Relaxed structures from a DFT study of interstitial H near the interface of amorphous Al2O3 on amorphous InGaZn4O7

They can include metastable forms and reference structures, such as a clean host or a free molecule. Learned potentials proposed many of the starting structures, and made any amorphous part.

A periodic cell (Al52Ga11HIn11O155Zn44, net moment 1 μB), relaxed in r2SCAN:
274
Lattice="11 0 0 0 11 0 0 0 25.5228" pbc="T T T"
Al 3.623 1.362 0.038
Zn 3.554 4.392 0.059
Zn 0.555 1.337 0.232
O 5.503 3.881 0.169
O 8.566 7.76 0.179
Al 10.683 4.574 0.353
Zn 2.229 6.993 0.418
Zn 5.087 8.64 0.399
Ga 6.64 0.503 0.525
Zn 10.512 7.898 0.464
O 7.008 9.733 0.593
In 7.563 5.812 0.686
O 3.205 8.861 0.801
Zn 8.612 2.303 1.441
O 2.986 5.599 1.442
O 6.003 7.2 1.433
O 3.941 1.872 1.697
O 10.411 1.541 1.834
O 6.866 1.365 2.13
O 7.735 3.975 2.06
O 10.847 4.459 2.139
O 0.876 7.593 2.08
In 7.741 8.444 2.142
In 5.681 3.186 2.292
Zn 4.463 6.503 2.394
Zn 1.352 5.674 2.596
O 8.68 6.578 2.551
Zn 2.36 8.893 2.655
Zn 10.703 10.886 2.817
O 9.536 9.337 2.99
O 1.664 10.677 3.023
Ga 3.044 0.947 3.05
Zn 0.323 2.765 3.176
O 4.858 4.862 3.341
Zn 10.495 7.66 3.523
In 8.928 4.8 3.639
O 3.792 7.893 3.626
O 6.955 9.566 3.686
Zn 6.332 0.595 3.846
O 2.151 2.421 3.803
O 4.412 10.958 3.785
O 5.449 2.473 4.416
Zn 5.232 8.976 4.443
O 1.93 5.455 4.461
Ga 8.658 9.993 4.649
O 10.175 3.346 4.709
In 3.405 3.836 4.699
O 10.286 0.148 4.809
Zn 5.728 5.763 4.841
O 0.951 8.382 4.818
O 9.935 6.327 5.034
Zn 2.613 7.27 5.083
Zn 1.054 10.335 5.199
O 7.549 5.005 5.271
O 7.668 0.427 5.371
Zn 4.336 0.615 5.643
O 6.361 7.395 5.574
In 0.349 4.815 5.768
Zn 9.43 1.593 5.893
Ga 8.136 6.845 5.913
O 8.916 8.654 5.906
O 2.484 0.289 6.132
O 4.655 4.665 6.109
In 6.451 3.252 6.183
O 4.987 9.773 6.218
In 10.804 7.972 6.576
O 1.856 3.593 6.657
O 3.282 7.694 6.838
Zn 6.618 10.783 6.899
Zn 1.522 1.666 6.969
O 5.426 1.46 7.064
O 8.202 2.477 7.148
Zn 5.357 8.124 7.225
Zn 2.939 9.628 7.311
O 0.572 6.182 7.443
O 0.862 9.516 7.421
O 10.717 1.494 7.573
O 8.677 6.782 7.743
Zn 4.666 5.113 7.987
O 6.229 4.018 8.243
Zn 2.352 6.795 8.232
O 6.71 9.59 8.411
Zn 9.699 2.869 8.521
Ga 1.978 3.829 8.519
Zn 4.232 1.184 8.557
O 5.576 6.75 8.554
Zn 0.065 10.837 8.562
Zn 6.979 2.31 8.761
Zn 7.284 5.591 8.837
O 2.56 2.106 8.879
Zn 10.231 5.712 8.914
O 3.844 10.3 8.936
In 8.294 8.438 9.059
O 3.114 5.106 9.161
O 0.4 3.994 9.425
O 8.789 4.449 9.369
O 9.481 10.085 9.58
O 5.674 1.391 9.941
O 2.381 7.655 9.903
Zn 5.639 10.195 10.044
O 8.562 2.011 10.08
O 10.42 7.122 10.249
O 1.123 10.938 10.226
O 7.506 7.059 10.427
Zn 5.503 7.264 10.408
Ga 8.495 0.29 10.69
In 2.805 9.581 10.659
In 2.127 1.669 10.927
Ga 8.418 3.665 11.091
Ga 1.057 7.211 11.058
Zn 3.461 5.103 11.212
Zn 10.718 9.835 11.226
O 4.72 8.819 11.259
O 7.109 10.348 11.319
Ga 5.379 2.471 11.377
O 6.61 3.861 11.419
Zn 0.367 4.349 11.367
O 3.673 3.172 11.529
Zn 8.961 6.926 11.71
O 3.432 0.287 11.815
O 9.583 4.925 11.86
O 4.927 6.121 11.982
O 1.148 8.787 12.011
O 9.687 0.235 12.101
O 0.657 2.572 12.131
O 1.64 5.724 12.098
O 9.331 8.612 12.635
Zn 6.48 5.303 12.78
Ga 10.14 1.751 12.939
O 8.533 2.661 12.948
Zn 4.694 7.846 12.976
Zn 7.7 9.588 12.985
O 5.588 1.637 13.171
Al 4.043 0.541 13.408
Zn 10.957 8.707 13.644
O 8.001 6.197 13.662
Zn 9.673 5.262 13.79
O 2.953 7.543 13.888
Al 1.847 6.122 13.973
Ga 7.139 2.407 14.118
Zn 1.413 2.631 14.141
Zn 4.36 3.163 14.074
O 6.31 8.335 14.104
O 3.073 1.723 14.212
O 3.125 4.742 14.171
O 0.172 6.845 14.231
O 0.008 4.097 14.415
O 6.209 4.06 14.367
O 4.186 10.025 14.362
O 10.967 1.33 14.473
H 3.805 5.388 14.545
O 7.201 10.655 14.599
O 1.223 9.727 14.78
Al 2.812 8.949 14.93
Al 7.56 7.334 14.968
Al 5.769 9.783 15.247
Al 0.318 0.046 15.553
O 7.817 1.898 15.787
O 1.735 5.897 15.919
O 8.997 7.873 15.872
Al 8.104 0.181 15.993
O 4.36 5.724 16.036
Al 0.172 6.793 16.028
O 9.698 10.44 15.983
Al 5.954 4.8 16.065
O 1.633 3.237 16.242
O 4.582 3.265 16.175
Al 10.948 3.97 16.155
O 6.791 6.416 16.239
Al 3.011 4.428 16.256
O 5.341 0.201 16.555
O 10.12 5.529 16.636
O 3.138 8.398 16.572
O 6.293 8.916 16.706
O 0.935 0.558 17.032
O 7.446 4.205 16.964
Al 9.714 8.989 16.991
Al 4.878 1.807 17.146
O 0.339 8.251 17.051
O 9.95 3.003 17.186
Al 1.661 1.995 17.537
Al 8.04 2.598 17.485
Al 3.549 6.555 17.458
Al 8.588 5.408 17.571
O 7.733 10.97 17.735
Al 6.438 7.487 17.808
Al 1.911 8.69 17.846
O 3.32 1.546 17.964
O 3.09 4.792 17.984
Al 6.073 10.258 17.989
O 6.22 2.381 18.202
O 5.048 6.578 18.459
O 7.798 6.629 18.583
O 2.42 7.233 18.637
O 9.498 9.436 18.691
O 2.231 10.07 18.845
O 1.136 2.971 18.907
O 8.876 1.897 18.984
Al 10.251 3.107 19.073
O 9.172 4.58 19.108
O 5.997 8.837 19.098
Al 8.956 0.144 19.23
O 5.115 0.165 19.339
Al 3.353 0.36 19.283
Al 2.538 4.215 19.546
Al 5.777 3.11 19.729
O 3.975 3.115 20.109
O 6.473 4.708 20.059
O 1.132 5.322 20.07
Al 5.206 5.939 20.105
O 0.742 8.434 20.148
Al 10.014 8.51 20.085
Al 8.194 5.636 20.175
O 10.689 0.269 20.27
Al 2.022 6.986 20.351
Al 1.189 10.166 20.444
O 9.367 6.99 20.485
O 3.576 5.586 20.64
Al 5.056 8.647 20.59
O 7.785 10.847 20.56
O 2.462 0.431 20.811
Al 6.132 0.356 20.895
O 10.544 3.045 20.915
O 3.322 8.342 20.986
O 5.943 2.086 21.155
O 5.871 7.163 21.205
Al 0.556 4.39 21.426
Al 10.751 1.454 21.669
O 9.523 9.196 21.653
O 5.313 9.991 21.67
Al 4.294 2.634 21.856
O 2.181 3.786 22.02
O 8.366 5.559 22.037
O 1.836 6.657 22.149
Al 9.036 7.305 22.21
Al 8.427 10.505 22.237
O 0.956 10.078 22.377
O 9.245 1.153 22.532
Al 3.286 5.341 22.522
Al 2.359 0.331 22.608
O 3.984 1.15 22.768
O 4.722 4.096 22.81
Al 2.983 8.077 22.769
O 1.078 1.636 22.921
O 6.848 0.333 22.985
O 10.775 4.821 22.965
O 7.64 7.946 23.023
Al 5.983 7.222 23.108
O 4.218 6.83 23.164
O 10.447 7.503 23.285
O 7.547 3.385 23.402
Al 8.945 4.591 23.359
Al 10.627 9.318 23.403
Al 5.077 10.562 23.401
O 3.267 9.848 23.494
Al 7.905 1.671 23.566
Al 0.828 6.364 23.679
Al 1.646 3.271 23.77
O 8.972 9.962 23.905
Al 6.034 4.221 24.017
O 2.273 5.089 24.083
O 5.757 8.872 24.108
O 6.542 5.88 24.22
O 1.952 7.865 24.247
Al 7.71 8.898 24.574
O 3.037 2.745 24.734
Al 2.125 9.574 25.029
O 5.052 0.418 25.085
O 0.403 3.16 25.105
O 9.073 4.732 25.134
O 0.303 9.535 25.108
O 8.011 1.478 25.288
O 0.341 6.143 25.433
O 2.175 0.338 25.467

A periodic cell (Al52Ga11HIn11O155Zn44, net moment 1 μB), relaxed in r2SCAN:
274
Lattice="11 0 0 0 11 0 0 0 25.5228" pbc="T T T"
Al 3.6 1.359 0.041
Zn 3.544 4.4 0.054
Zn 0.535 1.341 0.226
O 5.497 3.904 0.157
O 8.536 7.753 0.159
Al 10.656 4.582 0.352
Zn 2.202 6.991 0.409
Zn 5.062 8.637 0.389
Ga 6.616 0.499 0.514
Zn 10.483 7.903 0.46
O 6.975 9.727 0.582
In 7.533 5.806 0.672
O 3.18 8.857 0.788
Zn 8.595 2.298 1.427
O 2.97 5.605 1.438
O 5.984 7.2 1.419
O 3.936 1.874 1.694
O 10.397 1.548 1.831
O 6.85 1.366 2.115
O 7.731 3.974 2.056
O 10.832 4.47 2.138
O 0.861 7.6 2.077
In 7.728 8.445 2.129
In 5.675 3.194 2.282
Zn 4.447 6.512 2.389
O 8.661 6.582 2.535
Zn 1.339 5.683 2.598
Zn 2.351 8.899 2.649
Zn 10.709 10.894 2.811
O 9.532 9.348 2.967
O 1.665 10.684 3.026
Ga 3.042 0.956 3.055
Zn 0.318 2.773 3.171
O 4.861 4.874 3.332
Zn 10.494 7.682 3.532
In 8.93 4.812 3.63
O 3.79 7.908 3.62
O 6.952 9.578 3.67
Zn 6.328 0.606 3.838
O 2.148 2.434 3.802
O 4.409 10.97 3.791
O 5.449 2.488 4.408
Zn 5.233 8.989 4.439
O 1.936 5.467 4.458
Ga 8.656 10.011 4.625
O 10.183 3.359 4.708
In 3.414 3.848 4.69
O 10.293 0.161 4.801
Zn 5.738 5.777 4.83
O 0.953 8.396 4.825
O 9.942 6.335 5.025
Zn 2.615 7.285 5.082
Zn 1.056 10.348 5.213
O 7.559 5.022 5.268
O 7.673 0.446 5.35
Zn 4.348 0.627 5.649
O 6.371 7.408 5.566
In 0.358 4.828 5.766
Zn 9.445 1.604 5.886
Ga 8.148 6.869 5.911
O 8.929 8.669 5.868
O 2.495 0.306 6.142
O 4.662 4.682 6.099
In 6.466 3.268 6.17
O 5.02 9.793 6.215
In 10.801 7.99 6.586
O 1.869 3.602 6.665
O 3.302 7.722 6.828
Zn 6.645 10.806 6.896
Zn 1.526 1.682 6.968
O 5.442 1.482 7.059
O 8.222 2.49 7.131
Zn 5.386 8.15 7.219
Zn 2.946 9.644 7.32
O 0.598 6.201 7.436
O 0.862 9.54 7.423
O 10.737 1.502 7.589
O 8.719 6.847 7.743
Zn 4.694 5.134 7.973
O 6.259 4.043 8.224
Zn 2.37 6.825 8.223
O 6.769 9.619 8.412
Zn 4.241 1.212 8.549
Zn 9.714 2.891 8.508
Ga 1.994 3.854 8.522
O 5.606 6.771 8.54
Zn 0.086 10.848 8.602
Zn 7 2.329 8.748
Zn 7.316 5.627 8.823
O 2.603 2.158 8.946
Zn 10.258 5.739 8.91
O 3.88 10.329 8.92
In 8.366 8.501 9.105
O 3.139 5.136 9.153
O 8.815 4.483 9.347
O 0.422 4.027 9.428
O 9.553 10.127 9.676
O 5.691 1.405 9.927
O 2.404 7.727 9.876
Zn 5.721 10.251 10.037
O 8.575 2.044 10.053
O 10.449 7.146 10.249
O 1.173 10.973 10.252
O 7.539 7.101 10.428
Zn 5.544 7.308 10.381
In 2.857 9.639 10.654
Ga 8.589 0.367 10.781
In 2.138 1.714 10.978
Ga 1.089 7.275 11.036
Ga 8.443 3.685 11.074
Zn 3.497 5.144 11.165
O 4.774 8.877 11.232
O 6.625 3.909 11.348
O 7.193 10.378 11.328
Ga 5.444 2.474 11.373
Zn 0.409 4.412 11.363
Zn 10.81 9.976 11.383
O 3.763 3.234 11.662
Zn 8.996 6.955 11.71
O 9.611 4.947 11.848
O 3.436 0.332 11.86
O 4.944 6.168 11.954
O 1.711 5.789 12.062
O 1.214 8.799 12.066
O 9.79 0.414 12.171
O 0.741 2.681 12.19
Zn 6.493 5.32 12.728
O 9.393 8.639 12.662
O 8.462 2.649 12.881
Zn 4.756 7.908 12.926
Zn 7.749 9.605 12.996
O 5.646 1.598 13.108
Ga 10.181 1.971 13.113
Al 4.114 0.559 13.438
O 7.987 6.226 13.624
Zn 0.001 8.589 13.679
Zn 4.256 3.339 13.839
Zn 9.631 5.256 13.792
Al 1.949 6.068 13.947
O 3.106 7.451 13.987
Ga 7.097 2.402 14.08
Zn 1.569 2.648 14.149
O 6.328 8.347 14.094
O 6.143 4.062 14.298
O 2.687 4.456 14.259
O 0.223 6.676 14.253
O 4.206 9.991 14.344
O 0.189 1.235 14.42
O 3.246 1.718 14.356
O 10.528 3.735 14.402
O 7.205 10.66 14.585
O 1.239 9.609 14.832
Al 7.536 7.313 14.961
Al 2.856 8.919 14.958
H 4.17 6.389 15.183
Al 5.787 9.789 15.238
Al 0.345 10.974 15.549
O 7.786 1.907 15.75
O 4.291 5.772 15.93
O 8.986 7.789 15.881
O 9.687 10.399 15.936
Al 8.116 0.197 15.964
Al 5.942 4.72 16.023
O 1.832 6.021 16.047
Al 10.733 3.758 16.116
Al 2.883 4.393 16.14
Al 0.194 6.713 16.074
O 4.582 3.366 16.2
O 6.669 6.39 16.166
O 1.463 3.224 16.262
O 5.313 0.2 16.537
O 10.13 5.411 16.618
O 3.15 8.399 16.614
O 6.347 8.926 16.687
O 7.438 4.18 16.943
Al 9.682 8.956 16.972
O 0.88 0.502 17.061
Al 4.81 1.83 17.073
O 0.3 8.21 17.064
O 9.832 2.857 17.261
Al 3.376 6.515 17.442
Al 1.58 1.968 17.543
Al 7.942 2.528 17.52
Al 8.591 5.361 17.576
O 7.716 0.048 17.713
Al 6.362 7.459 17.761
O 3.266 1.546 17.918
O 3.051 4.747 17.906
Al 1.873 8.695 17.852
Al 6.052 10.273 17.974
O 6.147 2.373 18.172
O 4.958 6.536 18.378
O 7.736 6.595 18.518
O 2.337 7.225 18.651
O 9.442 9.45 18.662
O 1.075 2.944 18.92
O 2.212 10.065 18.853
O 5.905 8.819 19.046
O 8.742 1.924 19.112
Al 10.174 3.074 19.125
O 9.159 4.591 19.123
Al 8.911 0.16 19.245
O 5.083 0.165 19.331
Al 3.323 0.378 19.266
Al 2.489 4.199 19.485
Al 5.72 3.102 19.707
O 6.422 4.707 20.027
Al 5.151 5.94 20.048
O 3.918 3.106 20.079
O 1.099 5.298 20.067
O 0.689 8.438 20.147
Al 9.962 8.536 20.067
Al 8.135 5.642 20.157
O 10.649 0.272 20.253
Al 1.97 6.977 20.358
O 9.264 7.033 20.445
Al 1.159 10.167 20.436
O 3.532 5.581 20.611
Al 4.999 8.652 20.565
O 7.727 10.801 20.552
O 2.422 0.45 20.798
Al 6.088 0.358 20.896
O 10.513 3.029 20.947
O 3.269 8.343 20.98
O 5.885 2.089 21.139
O 5.824 7.16 21.158
Al 0.548 4.363 21.431
O 9.502 9.207 21.65
Al 10.721 1.431 21.683
O 5.263 9.985 21.658
Al 4.226 2.644 21.84
O 2.174 3.763 22.033
O 8.355 5.557 22.016
O 1.803 6.643 22.145
Al 9.001 7.308 22.187
Al 8.376 10.487 22.233
O 0.917 10.095 22.362
O 9.204 1.131 22.521
Al 3.262 5.338 22.508
Al 2.326 0.336 22.598
O 3.945 1.155 22.761
O 4.694 4.098 22.793
Al 2.95 8.076 22.761
O 1.044 1.633 22.937
O 6.803 0.336 22.966
O 10.762 4.816 22.963
O 7.6 7.96 22.985
O 4.189 6.832 23.14
Al 5.95 7.224 23.075
Al 8.927 4.589 23.343
O 10.415 7.499 23.262
O 7.525 3.386 23.383
Al 10.588 9.318 23.386
Al 5.038 10.561 23.392
Al 7.869 1.668 23.55
O 3.228 9.85 23.485
Al 0.796 6.361 23.673
Al 1.627 3.273 23.782
O 8.93 9.954 23.9
Al 6.013 4.227 23.993
O 2.254 5.092 24.081
O 5.724 8.869 24.093
O 6.521 5.888 24.186
O 1.921 7.864 24.236
Al 7.671 8.888 24.561
O 3.019 2.748 24.743
Al 2.094 9.575 25.022
O 5.024 0.415 25.076
O 0.383 3.167 25.113
O 9.049 4.731 25.122
O 0.271 9.535 25.09
O 7.982 1.477 25.271
O 0.311 6.15 25.427
O 2.151 0.335 25.475

A periodic cell (Al52Ga11HIn11O155Zn44, charge -1), relaxed in r2SCAN:
274
Lattice="11 0 0 0 11 0 0 0 25.5228" pbc="T T T"
Al 3.647 1.339 0.018
Zn 3.572 4.389 0.077
Zn 0.579 1.308 0.226
O 5.527 3.873 0.178
O 8.58 7.724 0.174
Al 10.698 4.559 0.369
Zn 2.22 6.995 0.435
Zn 5.096 8.61 0.389
Ga 6.659 0.468 0.533
Zn 10.518 7.889 0.509
O 7.024 9.701 0.571
In 7.572 5.781 0.697
O 3.223 8.846 0.792
Zn 8.629 2.254 1.449
O 2.971 5.593 1.439
O 5.996 7.171 1.429
O 3.974 1.815 1.686
O 10.431 1.517 1.819
O 6.888 1.317 2.134
O 7.772 3.937 2.057
O 0.878 7.579 2.109
In 7.744 8.418 2.119
O 10.856 4.441 2.155
In 5.715 3.15 2.273
Zn 4.445 6.495 2.395
O 8.642 6.548 2.548
Zn 1.35 5.671 2.614
Zn 2.369 8.895 2.654
O 1.699 10.683 2.835
Zn 10.77 10.835 2.788
O 9.548 9.328 2.889
Ga 3.06 0.919 3.046
Zn 0.324 2.715 3.17
O 4.81 4.81 3.269
In 8.959 4.773 3.631
Zn 10.48 7.676 3.568
O 3.781 7.893 3.615
O 6.939 9.598 3.602
O 2.158 2.393 3.775
Zn 6.273 0.62 3.901
O 4.368 10.968 3.896
O 5.573 2.496 4.343
Zn 5.291 8.902 4.426
O 1.961 5.444 4.457
Ga 8.629 10.008 4.542
O 10.267 0.134 4.731
O 10.18 3.288 4.697
In 3.388 3.79 4.692
Zn 5.722 5.646 4.749
O 0.88 8.344 4.877
O 9.997 6.214 4.975
Zn 2.571 7.309 5.076
O 7.56 4.989 5.237
O 7.699 0.428 5.35
O 6.244 7.31 5.472
Zn 0.843 10.244 5.451
O 8.885 8.527 5.605
In 0.375 4.756 5.736
Zn 4.226 0.327 5.819
Ga 8.012 6.83 5.845
Zn 9.433 1.564 5.885
O 4.686 4.579 6.046
In 6.467 3.173 6.171
O 5.248 9.715 6.19
O 2.388 0.086 6.305
O 1.859 3.499 6.556
In 10.631 7.809 6.603
O 3.216 7.788 6.812
Zn 6.717 10.813 6.95
O 5.388 1.426 7
Zn 1.551 1.603 7.054
O 8.21 2.429 7.174
Zn 5.236 8.106 7.193
O 0.551 6.094 7.42
O 0.457 9.527 7.366
O 10.7 1.444 7.511
O 8.642 6.879 7.628
Zn 2.572 9.512 7.673
Zn 4.738 5.079 7.913
O 6.311 4.056 8.168
Zn 2.388 6.726 8.202
Ga 1.954 3.842 8.443
Zn 9.73 2.834 8.543
O 5.563 6.776 8.51
O 6.879 9.711 8.511
Zn 4.291 1.233 8.586
Zn 10.919 10.871 8.638
O 2.584 2.128 8.828
Zn 7.039 2.4 8.834
Zn 7.313 5.668 8.811
O 3.141 5.11 8.871
Zn 10.299 5.611 8.987
O 3.906 10.355 8.952
O 0.323 3.871 9.244
In 8.398 8.47 9.162
O 2.05 8.265 9.329
O 8.755 4.491 9.379
O 9.463 10.202 9.785
O 5.71 1.483 9.961
O 10.154 7.327 9.95
O 8.586 2.069 10.139
Zn 5.688 10.187 10.056
O 1.128 0.051 10.214
O 7.435 7.086 10.435
Zn 5.446 7.179 10.4
Ga 0.869 7.546 10.553
In 2.841 9.7 10.705
O 1.576 5.922 10.814
Ga 8.448 0.391 10.862
In 2.108 1.787 10.904
Ga 8.438 3.745 11.123
O 4.668 8.772 11.226
Ga 5.367 2.571 11.395
O 3.651 3.225 11.434
O 6.612 3.95 11.42
Zn 10.783 10.142 11.398
Zn 0.469 4.542 11.536
O 7.037 10.444 11.452
Zn 3.22 5.148 11.597
Zn 8.88 6.964 11.731
O 3.416 0.382 11.84
O 9.601 5.059 11.851
O 1.12 8.806 11.884
O 0.544 2.643 11.997
O 4.866 6.121 12.025
O 9.617 0.353 12.316
O 9.345 8.612 12.649
Zn 6.428 5.324 12.839
O 8.478 2.724 12.924
Zn 4.73 7.857 12.99
Zn 7.758 9.63 13.045
Ga 10.158 1.953 13.09
O 1.84 4.812 13.123
O 5.581 1.734 13.199
Al 4.052 0.628 13.431
Zn 0.01 8.635 13.591
O 7.963 6.26 13.679
Zn 9.635 5.324 13.821
O 2.966 7.583 13.885
Zn 1.54 2.948 13.961
Ga 7.143 2.466 14.146
Al 1.915 6.192 14.169
O 6.281 8.337 14.163
O 3.081 1.772 14.264
Zn 4.368 3.221 14.276
O 0.191 6.821 14.314
O 0.239 1.375 14.396
O 6.245 4.104 14.441
O 4.208 10.082 14.357
O 10.545 3.836 14.455
H 3.349 4.432 14.57
O 1.234 9.703 14.729
O 7.214 10.636 14.651
Al 2.844 9.004 14.924
Al 7.551 7.362 15.023
Al 5.764 9.789 15.285
Al 0.41 0.085 15.489
O 7.835 1.906 15.802
O 8.993 7.918 15.913
Al 8.156 0.195 15.993
O 1.825 5.914 15.962
O 9.771 10.498 15.96
Al 10.853 3.845 16.146
Al 5.977 4.797 16.14
Al 0.208 6.751 16.11
O 4.42 5.733 16.154
O 1.602 3.299 16.259
O 4.704 3.258 16.336
Al 3.106 4.408 16.295
O 6.89 6.39 16.325
O 5.364 0.183 16.6
O 3.171 8.485 16.567
O 10.151 5.476 16.68
O 6.286 8.89 16.743
O 1.019 0.529 17.003
O 7.458 4.168 17.047
Al 9.776 9.04 16.974
O 0.373 8.242 17.071
Al 4.926 1.771 17.237
O 9.946 2.902 17.258
Al 1.68 2.003 17.512
Al 8.051 2.558 17.547
Al 3.599 6.505 17.54
Al 8.584 5.41 17.589
O 7.783 10.96 17.737
Al 1.958 8.713 17.832
Al 6.478 7.484 17.867
O 3.334 1.548 17.995
O 3.116 4.764 18.042
Al 6.114 10.24 18.009
O 6.278 2.309 18.296
O 5.076 6.613 18.557
O 2.438 7.244 18.638
O 7.821 6.612 18.654
O 9.552 9.436 18.697
O 1.157 2.925 18.937
O 2.234 10.064 18.886
O 8.877 1.879 19.078
Al 10.268 3.078 19.112
O 9.206 4.563 19.128
O 6.084 8.845 19.15
Al 8.987 0.126 19.26
Al 3.352 0.36 19.311
O 5.117 0.14 19.352
Al 2.553 4.165 19.582
Al 5.813 3.082 19.787
O 6.501 4.679 20.11
O 1.159 5.303 20.083
Al 10.046 8.486 20.088
O 4.003 3.076 20.15
Al 8.239 5.611 20.2
Al 5.238 5.909 20.165
O 0.771 8.416 20.2
O 10.716 0.255 20.304
Al 2.043 6.973 20.357
O 9.432 6.955 20.508
Al 1.21 10.15 20.48
Al 5.089 8.621 20.601
O 7.802 10.816 20.576
O 3.602 5.554 20.672
Al 6.148 0.324 20.893
O 2.486 0.41 20.859
O 10.564 3.038 20.951
O 3.357 8.306 20.997
O 5.961 2.046 21.208
O 5.898 7.145 21.244
Al 0.574 4.389 21.446
Al 10.77 1.444 21.694
O 9.537 9.171 21.655
O 5.327 9.972 21.679
Al 4.311 2.599 21.892
O 2.195 3.769 22.037
O 8.389 5.547 22.057
O 1.856 6.633 22.161
Al 9.067 7.295 22.219
Al 8.449 10.479 22.249
O 0.968 10.07 22.422
O 9.26 1.133 22.546
Al 3.299 5.318 22.539
Al 2.368 0.314 22.66
O 3.994 1.13 22.821
O 4.738 4.069 22.832
Al 3.011 8.045 22.777
O 1.088 1.631 22.946
O 6.873 0.291 23.011
O 10.794 4.811 22.988
O 7.665 7.928 23.03
Al 6.006 7.201 23.125
O 4.238 6.797 23.19
O 10.468 7.489 23.303
O 7.566 3.366 23.41
Al 8.964 4.575 23.374
Al 10.65 9.295 23.435
Al 5.099 10.528 23.41
O 3.298 9.805 23.491
Al 7.915 1.647 23.572
Al 0.845 6.349 23.696
Al 1.661 3.262 23.789
O 9.002 9.938 23.917
Al 6.057 4.201 24.025
O 2.283 5.075 24.098
O 5.772 8.838 24.105
O 6.57 5.858 24.229
O 1.963 7.845 24.249
Al 7.736 8.873 24.574
O 3.059 2.748 24.756
Al 2.145 9.55 25.021
O 5.073 0.38 25.092
O 0.425 3.147 25.128
O 9.089 4.708 25.148
O 0.323 9.51 25.142
O 8.023 1.454 25.29
O 2.194 0.331 25.36
O 0.348 6.131 25.452
